Relaxed structures from a DFT study of Re on Mo's site in free-standing monolayer MoS2 (2H) under 2% biaxial tension

They can include metastable forms and reference structures, such as a clean host or a free molecule. Learned potentials proposed many of the starting structures, and made any amorphous part.

A slab (Mo35ReS72, charge -2, net moment 1 μB), relaxed in r2SCAN+rVV10:
108
Lattice="19.4144 0 0 -9.7072 16.8134 0 0 0 19" pbc="T T F"
S 0.004 1.857 7.995
S 3.248 1.878 7.967
S 6.48 1.872 7.971
S 9.711 1.873 7.97
S 12.941 1.872 7.971
S 16.173 1.878 7.967
S -1.616 4.677 7.97
S 1.623 4.678 7.97
S 4.859 4.679 7.971
S 8.094 4.675 7.969
S 11.328 4.675 7.969
S 14.562 4.679 7.971
S -3.232 7.479 7.969
S 0.003 7.479 7.971
S 3.239 7.479 7.969
S 6.476 7.476 7.97
S 9.711 7.476 7.969
S 12.946 7.476 7.97
S -4.848 10.278 7.969
S -1.614 10.279 7.969
S 1.621 10.279 7.969
S 4.855 10.278 7.969
S 8.09 10.275 7.971
S 11.332 10.275 7.971
S -6.466 13.079 7.97
S -3.23 13.08 7.971
S 0.003 13.081 7.969
S 3.237 13.08 7.971
S 6.473 13.079 7.97
S 9.711 13.071 7.967
S -8.101 15.891 7.996
S -4.848 15.883 7.971
S -1.613 15.882 7.969
S 1.62 15.882 7.969
S 4.855 15.883 7.97
S 8.108 15.891 7.995
Re 0.004 0.006 9.5
Mo 3.254 0.017 9.5
Mo 6.479 0.001 9.5
Mo 9.711 0.003 9.5
Mo 12.942 0.002 9.5
Mo 16.167 0.017 9.5
Mo 1.64 2.815 9.5
Mo 4.863 2.81 9.5
Mo 8.094 2.808 9.5
Mo 11.327 2.808 9.5
Mo 14.558 2.81 9.5
Mo 17.781 2.815 9.5
Mo -3.232 5.614 9.5
Mo 0.004 5.61 9.5
Mo 3.239 5.614 9.5
Mo 6.477 5.609 9.5
Mo 9.711 5.609 9.5
Mo 12.944 5.609 9.5
Mo -4.849 8.411 9.5
Mo -1.615 8.413 9.5
Mo 1.622 8.413 9.5
Mo 4.856 8.411 9.5
Mo 8.093 8.408 9.5
Mo 11.328 8.408 9.5
Mo -6.463 11.21 9.5
Mo -3.231 11.211 9.5
Mo 0.003 11.213 9.5
Mo 3.238 11.211 9.5
Mo 6.47 11.21 9.5
Mo 9.711 11.206 9.5
Mo -4.849 14.015 9.5
Mo -1.612 14.015 9.5
Mo 1.619 14.015 9.5
Mo 4.856 14.015 9.5
Mo 8.095 13.994 9.5
Mo 11.326 13.994 9.5
S 0.003 1.857 11.005
S 3.248 1.878 11.033
S 6.48 1.872 11.029
S 9.711 1.873 11.03
S 12.942 1.872 11.029
S 16.173 1.878 11.033
S -1.616 4.677 11.03
S 1.622 4.678 11.03
S 4.859 4.679 11.029
S 8.094 4.675 11.031
S 11.328 4.675 11.031
S 14.562 4.679 11.029
S -3.232 7.479 11.031
S 0.003 7.479 11.029
S 3.239 7.479 11.031
S 6.476 7.476 11.03
S 9.711 7.476 11.031
S 12.946 7.476 11.03
S -4.848 10.278 11.031
S -1.614 10.279 11.031
S 1.621 10.279 11.031
S 4.855 10.278 11.031
S 8.09 10.275 11.029
S 11.332 10.275 11.029
S -6.466 13.079 11.03
S -3.23 13.08 11.029
S 0.004 13.081 11.031
S 3.237 13.08 11.029
S 6.473 13.079 11.03
S 9.711 13.071 11.033
S -8.101 15.891 11.005
S -4.848 15.883 11.03
S -1.613 15.882 11.031
S 1.62 15.882 11.031
S 4.855 15.883 11.03
S 8.108 15.891 11.005

A slab (Mo35ReS72, charge +1), relaxed in rev-vdW-DF2:
108
Lattice="19.4005 0 0 -9.7003 16.8013 0 0 0 19" pbc="T T F"
S 3.239 1.87 7.948
S 6.469 1.869 7.95
S 9.701 1.869 7.95
S 16.162 1.869 7.949
S 4.853 4.668 7.949
S 8.085 4.668 7.949
S 11.316 4.667 7.95
S 14.547 4.667 7.95
S 6.468 7.467 7.95
S 9.7 7.466 7.949
S 12.932 7.466 7.949
S 8.084 10.265 7.95
S 11.316 10.265 7.949
S 9.7 13.062 7.948
S 0 1.844 7.962
S 12.932 1.869 7.95
S -1.617 4.659 7.952
S 1.616 4.66 7.952
S -3.235 7.463 7.951
S 0 7.463 7.952
S 3.235 7.464 7.952
S -4.854 10.268 7.951
S -1.618 10.266 7.951
S 1.619 10.267 7.952
S 4.854 10.268 7.952
S -6.474 13.071 7.951
S -3.237 13.07 7.951
S 0 13.07 7.951
S 3.238 13.071 7.952
S 6.474 13.072 7.953
S -8.104 15.88 7.962
S -4.857 15.872 7.951
S -1.619 15.871 7.951
S 1.619 15.871 7.952
S 4.857 15.872 7.952
S 8.102 15.88 7.964
Re 0 0.001 9.5
Mo 3.227 0.006 9.499
Mo 6.462 0.004 9.499
Mo 9.7 0.003 9.499
Mo 12.939 0.004 9.5
Mo 16.174 0.006 9.501
Mo 1.619 2.792 9.5
Mo 4.853 2.802 9.499
Mo 8.085 2.802 9.499
Mo 11.316 2.802 9.499
Mo 14.548 2.802 9.5
Mo 17.783 2.79 9.5
Mo 0 5.593 9.499
Mo 3.235 5.594 9.499
Mo 6.468 5.6 9.499
Mo 9.7 5.601 9.498
Mo 12.932 5.6 9.499
Mo 16.165 5.594 9.499
Mo -1.618 8.397 9.498
Mo 1.618 8.397 9.499
Mo 4.853 8.399 9.499
Mo 8.084 8.399 9.499
Mo 11.316 8.399 9.498
Mo 14.547 8.399 9.498
Mo -3.237 11.201 9.498
Mo 0 11.201 9.498
Mo 3.237 11.202 9.499
Mo 6.473 11.203 9.499
Mo 9.7 11.198 9.499
Mo 12.927 11.202 9.499
Mo -4.857 14.005 9.499
Mo -1.619 14.004 9.498
Mo 1.619 14.004 9.499
Mo 4.857 14.006 9.5
Mo 8.093 14.004 9.501
Mo 11.308 14.003 9.499
S 0 1.844 11.038
S 6.469 1.869 11.048
S 9.7 1.869 11.048
S 12.931 1.87 11.049
S -1.617 4.66 11.047
S 1.616 4.66 11.047
S 4.854 4.668 11.048
S 8.085 4.668 11.047
S 11.316 4.668 11.048
S 14.547 4.668 11.048
S -3.235 7.464 11.046
S 0 7.463 11.046
S 3.235 7.464 11.046
S 6.468 7.466 11.047
S 9.7 7.466 11.047
S 12.932 7.467 11.047
S -4.854 10.267 11.045
S -1.618 10.267 11.045
S 1.618 10.267 11.045
S 4.854 10.268 11.046
S 8.085 10.264 11.048
S 11.316 10.264 11.048
S -6.473 13.071 11.046
S -3.237 13.069 11.045
S 0 13.069 11.045
S 3.237 13.07 11.046
S 6.473 13.071 11.047
S -8.102 15.879 11.037
S -4.856 15.872 11.047
S -1.619 15.871 11.046
S 1.618 15.871 11.046
S 4.856 15.872 11.048
S 8.104 15.879 11.039
S 3.24 1.87 11.05
S 16.162 1.871 11.052
S 9.701 13.061 11.052

A slab (Mo35ReS72, net moment 1 μB), relaxed in rev-vdW-DF2:
108
Lattice="19.4005 0 0 -9.7003 16.8013 0 0 0 19" pbc="T T F"
S 3.241 1.871 7.949
S 0 1.849 7.972
S 6.471 1.867 7.953
S 9.701 1.868 7.953
S 12.93 1.867 7.955
S 16.159 1.871 7.952
S -1.618 4.665 7.954
S 1.618 4.665 7.953
S 4.853 4.67 7.953
S 8.085 4.667 7.952
S 11.317 4.667 7.953
S 14.548 4.67 7.954
S -3.234 7.467 7.953
S 0 7.467 7.954
S 3.234 7.467 7.953
S 6.468 7.467 7.953
S 9.7 7.467 7.952
S 12.932 7.466 7.953
S -4.85 10.267 7.952
S -1.617 10.267 7.953
S 1.618 10.267 7.953
S 4.851 10.268 7.953
S 8.082 10.264 7.954
S 11.318 10.264 7.954
S -6.469 13.067 7.954
S -3.234 13.068 7.954
S 0 13.069 7.953
S 3.235 13.069 7.956
S 6.47 13.068 7.955
S 9.701 13.059 7.951
S -8.099 15.876 7.972
S -4.851 15.87 7.953
S -1.617 15.868 7.953
S 1.617 15.868 7.954
S 4.851 15.87 7.956
S 8.097 15.877 7.974
Re 0.001 0 9.501
Mo 3.24 0.01 9.499
Mo 6.468 0 9.499
Mo 9.7 0.001 9.5
Mo 12.933 0 9.501
Mo 16.16 0.011 9.502
Mo 1.629 2.8 9.499
Mo 4.855 2.803 9.498
Mo 8.085 2.802 9.499
Mo 11.316 2.802 9.5
Mo 14.546 2.803 9.501
Mo 17.772 2.8 9.5
Mo -3.234 5.601 9.499
Mo 0 5.597 9.499
Mo 3.234 5.601 9.499
Mo 6.469 5.601 9.499
Mo 9.7 5.601 9.499
Mo 12.932 5.601 9.499
Mo -4.851 8.4 9.499
Mo -1.618 8.4 9.499
Mo 1.618 8.4 9.499
Mo 4.851 8.4 9.499
Mo 8.085 8.399 9.499
Mo 11.316 8.398 9.499
Mo -6.466 11.2 9.499
Mo -3.234 11.2 9.499
Mo 0 11.201 9.499
Mo 3.234 11.2 9.5
Mo 6.466 11.2 9.5
Mo 9.7 11.196 9.5
Mo -4.853 14.003 9.499
Mo -1.617 14.002 9.499
Mo 1.616 14.002 9.5
Mo 4.853 14.003 9.501
Mo 8.09 13.99 9.502
Mo 11.311 13.99 9.5
S 0.001 1.85 11.028
S 3.242 1.871 11.048
S 6.471 1.868 11.045
S 9.7 1.868 11.046
S 12.929 1.868 11.046
S -1.618 4.666 11.045
S 1.618 4.665 11.045
S 4.853 4.67 11.045
S 8.084 4.668 11.046
S 11.316 4.668 11.046
S 14.548 4.671 11.046
S -3.234 7.467 11.045
S 0 7.467 11.044
S 3.234 7.467 11.045
S 6.468 7.466 11.045
S 9.7 7.466 11.046
S 12.932 7.467 11.045
S -4.85 10.267 11.045
S -1.617 10.267 11.045
S 1.617 10.267 11.045
S 4.85 10.267 11.046
S 8.082 10.263 11.046
S 11.319 10.263 11.045
S -6.468 13.067 11.045
S -3.234 13.068 11.044
S 0 13.068 11.045
S 3.233 13.068 11.045
S 6.47 13.067 11.047
S -8.097 15.876 11.028
S -4.852 15.87 11.045
S -1.617 15.868 11.046
S 1.616 15.868 11.047
S 4.851 15.87 11.048
S 8.099 15.876 11.03
S 16.16 1.872 11.051
S 9.701 13.058 11.051
